Relaxed structures from a DFT study of the reaction H* + H* → H2(g) (recombinative desorption) at neighbouring atoms of two dimers in one row (Si-H and Sn-H) on H-covered Si(001)-2×1

They can include metastable forms and reference structures, such as a clean host or a free molecule. Learned potentials proposed many of the starting structures, and made any amorphous part.

A slab (H48Si111Sn), relaxed in r2SCAN+rVV10 with the first 64 atoms held:
160
Lattice="15.3748 0 0 0 15.3748 0 0 0 25" pbc="T T F"
H 1.922 0.789 6
H 5.766 0.789 6
H 9.609 0.789 6
H 13.453 0.789 6
H 1.922 3.055 6
H 5.766 3.055 6
H 9.609 3.055 6
H 13.453 3.055 6
H 1.922 4.633 6
H 5.766 4.633 6
H 9.609 4.633 6
H 13.453 4.633 6
H 1.922 6.899 6
H 5.766 6.899 6
H 9.609 6.899 6
H 13.453 6.899 6
H 1.922 8.476 6
H 5.766 8.476 6
H 9.609 8.476 6
H 13.453 8.476 6
H 1.922 10.742 6
H 5.766 10.742 6
H 9.609 10.742 6
H 13.453 10.742 6
H 1.922 12.32 6
H 5.766 12.32 6
H 9.609 12.32 6
H 13.453 12.32 6
H 1.922 14.586 6
H 5.766 14.586 6
H 9.609 14.586 6
H 13.453 14.586 6
Si 1.922 1.922 6.968
Si 5.766 1.922 6.968
Si 9.609 1.922 6.968
Si 13.453 1.922 6.968
Si 1.922 5.766 6.968
Si 5.766 5.766 6.968
Si 9.609 5.766 6.968
Si 13.453 5.766 6.968
Si 1.922 9.609 6.968
Si 5.766 9.609 6.968
Si 9.609 9.609 6.968
Si 13.453 9.609 6.968
Si 1.922 13.453 6.968
Si 5.766 13.453 6.968
Si 9.609 13.453 6.968
Si 13.453 13.453 6.968
Si 0 1.922 8.327
Si 3.844 1.922 8.327
Si 7.687 1.922 8.327
Si 11.531 1.922 8.327
Si 0 5.766 8.327
Si 3.844 5.766 8.327
Si 7.687 5.766 8.327
Si 11.531 5.766 8.327
Si 0 9.609 8.327
Si 3.844 9.609 8.327
Si 7.687 9.609 8.327
Si 11.531 9.609 8.327
Si 0 13.453 8.327
Si 3.844 13.453 8.327
Si 7.687 13.453 8.327
Si 11.531 13.453 8.327
Si 3.874 0.002 9.68
Si 7.66 -0.001 9.687
Si 11.563 0 9.684
Si 15.344 0.001 9.681
Si 3.875 3.844 9.682
Si 7.655 3.844 9.682
Si 11.568 3.844 9.68
Si 15.343 3.844 9.683
Si 3.874 7.685 9.68
Si 7.66 7.689 9.687
Si 11.563 7.688 9.684
Si 15.344 7.686 9.681
Si 3.878 11.531 9.687
Si 7.655 11.531 9.687
Si 11.556 11.531 9.691
Si 15.339 11.531 9.684
Si 9.614 3.844 10.95
Si 1.922 0.001 10.957
Si 1.922 3.844 10.958
Si 1.922 7.686 10.957
Si 9.614 7.697 10.969
Si 1.92 11.531 10.957
Si 9.601 11.531 10.976
Si 9.614 15.365 10.969
Si 5.761 0.007 11.117
Si 13.456 0.004 11.119
Si 5.763 3.844 11.121
Si 13.455 3.844 11.123
Si 5.761 7.68 11.117
Si 13.456 7.683 11.119
Si 5.769 11.531 11.133
Si 13.45 11.531 11.128
Si 1.923 1.922 12.273
Si 9.614 1.925 12.268
Si 1.923 5.765 12.273
Si 9.614 5.762 12.268
Si 1.919 9.608 12.272
Si 9.604 9.615 12.303
Si 9.604 13.447 12.303
Si 1.919 13.454 12.272
Si 5.764 1.925 12.524
Si 13.456 1.923 12.524
Si 5.764 5.762 12.524
Si 13.456 5.765 12.524
Si 5.752 9.594 12.52
Si 13.456 9.6 12.52
Si 5.752 13.468 12.52
Si 13.456 13.462 12.52
Si 0.11 1.922 13.766
Si 3.735 1.923 13.767
Si 7.799 1.948 13.756
Si 11.425 1.925 13.762
Si 7.799 5.739 13.756
Si 0.11 5.765 13.766
Si 3.735 5.765 13.767
Si 11.425 5.763 13.762
Si 7.767 9.521 13.766
Si 0.107 9.607 13.765
Si 3.729 9.606 13.766
Si 11.439 9.604 13.777
Si 0.107 13.455 13.765
Si 3.729 13.456 13.766
Si 7.767 13.541 13.766
Si 11.439 13.458 13.777
Si 0.716 0.001 14.987
Si 3.124 0.002 14.988
Si 10.815 0.01 14.989
Si 8.405 0.056 14.985
Si 0.717 3.844 14.986
Si 3.125 3.844 14.987
Si 8.412 3.844 14.985
Si 10.818 3.844 14.986
Si 8.405 7.632 14.985
Si 0.716 7.686 14.987
Si 3.124 7.686 14.988
Si 10.815 7.677 14.989
Si 0.715 11.531 14.983
Si 3.125 11.531 14.984
Si 11.003 11.531 15.049
Sn 8.384 11.531 15.238
H 0.179 0.001 16.38
H 3.66 0 16.381
H 7.866 0.047 16.378
H 11.346 0.02 16.384
H 0.181 3.843 16.38
H 3.661 3.844 16.381
H 7.868 3.843 16.376
H 11.357 3.844 16.378
H 7.866 7.639 16.378
H 0.179 7.686 16.38
H 3.66 7.688 16.381
H 11.346 7.668 16.384
H 0.181 11.531 16.377
H 3.659 11.531 16.378
H 11.688 11.531 16.374
H 7.75 11.53 16.833

A slab (H46Si111Sn), relaxed in r2SCAN+rVV10 with the first 64 atoms held:
158
Lattice="15.3748 0 0 0 15.3748 0 0 0 25" pbc="T T F"
H 1.922 0.789 6
H 5.766 0.789 6
H 9.609 0.789 6
H 13.453 0.789 6
H 1.922 3.055 6
H 5.766 3.055 6
H 9.609 3.055 6
H 13.453 3.055 6
H 1.922 4.633 6
H 5.766 4.633 6
H 9.609 4.633 6
H 13.453 4.633 6
H 1.922 6.899 6
H 5.766 6.899 6
H 9.609 6.899 6
H 13.453 6.899 6
H 1.922 8.476 6
H 5.766 8.476 6
H 9.609 8.476 6
H 13.453 8.476 6
H 1.922 10.742 6
H 5.766 10.742 6
H 9.609 10.742 6
H 13.453 10.742 6
H 1.922 12.32 6
H 5.766 12.32 6
H 9.609 12.32 6
H 13.453 12.32 6
H 1.922 14.586 6
H 5.766 14.586 6
H 9.609 14.586 6
H 13.453 14.586 6
Si 1.922 1.922 6.968
Si 5.766 1.922 6.968
Si 9.609 1.922 6.968
Si 13.453 1.922 6.968
Si 1.922 5.766 6.968
Si 5.766 5.766 6.968
Si 9.609 5.766 6.968
Si 13.453 5.766 6.968
Si 1.922 9.609 6.968
Si 5.766 9.609 6.968
Si 9.609 9.609 6.968
Si 13.453 9.609 6.968
Si 1.922 13.453 6.968
Si 5.766 13.453 6.968
Si 9.609 13.453 6.968
Si 13.453 13.453 6.968
Si 0 1.922 8.327
Si 3.844 1.922 8.327
Si 7.687 1.922 8.327
Si 11.531 1.922 8.327
Si 0 5.766 8.327
Si 3.844 5.766 8.327
Si 7.687 5.766 8.327
Si 11.531 5.766 8.327
Si 0 9.609 8.327
Si 3.844 9.609 8.327
Si 7.687 9.609 8.327
Si 11.531 9.609 8.327
Si 0 13.453 8.327
Si 3.844 13.453 8.327
Si 7.687 13.453 8.327
Si 11.531 13.453 8.327
Si 3.873 0.002 9.679
Si 11.565 -0.001 9.683
Si 15.345 0.002 9.68
Si 3.874 3.843 9.68
Si 7.655 3.844 9.682
Si 11.571 3.843 9.678
Si 15.344 3.843 9.682
Si 3.872 7.685 9.679
Si 7.66 7.69 9.69
Si 11.556 7.69 9.691
Si 15.342 7.686 9.68
Si 3.878 11.531 9.686
Si 7.656 11.53 9.689
Si 11.557 11.53 9.693
Si 15.34 11.531 9.683
Si 7.66 15.373 9.687
Si 9.616 3.842 10.944
Si 1.922 0.001 10.957
Si 1.922 3.843 10.957
Si 1.92 7.686 10.957
Si 9.606 7.704 10.986
Si 1.921 11.531 10.957
Si 9.602 11.531 10.981
Si 9.615 15.367 10.968
Si 5.761 0.007 11.115
Si 13.459 0.005 11.116
Si 5.761 3.84 11.117
Si 13.457 3.842 11.121
Si 5.759 7.679 11.115
Si 13.455 7.682 11.119
Si 5.768 11.532 11.132
Si 13.453 11.532 11.127
Si 1.923 1.922 12.273
Si 9.616 1.926 12.265
Si 1.921 5.765 12.273
Si 9.616 5.761 12.268
Si 1.917 9.608 12.271
Si 9.61 9.626 12.333
Si 9.612 13.445 12.302
Si 1.92 13.454 12.272
Si 5.764 1.925 12.523
Si 13.457 1.923 12.523
Si 5.755 5.759 12.517
Si 13.458 5.761 12.521
Si 5.742 9.594 12.517
Si 13.462 9.601 12.518
Si 5.752 13.468 12.517
Si 13.461 13.465 12.517
Si 7.786 5.716 13.746
Si 0.11 1.922 13.766
Si 3.735 1.922 13.767
Si 7.8 1.944 13.751
Si 11.426 1.925 13.76
Si 0.109 5.764 13.766
Si 3.732 5.763 13.768
Si 11.43 5.758 13.76
Si 7.739 9.522 13.783
Si 0.109 9.607 13.767
Si 3.724 9.606 13.767
Si 11.458 9.61 13.789
Si 0.109 13.456 13.765
Si 3.731 13.456 13.766
Si 7.767 13.538 13.755
Si 11.447 13.462 13.774
Si 8.432 7.62 14.9
Si 0.717 0.001 14.987
Si 3.125 0.002 14.988
Si 10.814 0.01 14.985
Si 8.405 0.05 14.976
Si 0.717 3.843 14.986
Si 3.125 3.842 14.987
Si 8.411 3.834 14.986
Si 10.818 3.842 14.985
Si 0.715 7.685 14.987
Si 3.123 7.684 14.988
Si 10.827 7.677 14.981
Si 0.716 11.532 14.983
Si 3.126 11.532 14.983
Si 11.029 11.539 15.05
Sn 8.381 11.54 15.274
H 0.18 0.001 16.38
H 3.662 0.001 16.381
H 7.865 0.043 16.367
H 11.343 0.022 16.381
H 0.181 3.842 16.38
H 3.661 3.844 16.381
H 7.865 3.836 16.376
H 11.355 3.842 16.378
H 0.178 7.685 16.38
H 3.66 7.687 16.381
H 11.334 7.657 16.384
H 0.182 11.532 16.378
H 3.661 11.531 16.377
H 11.721 11.549 16.372
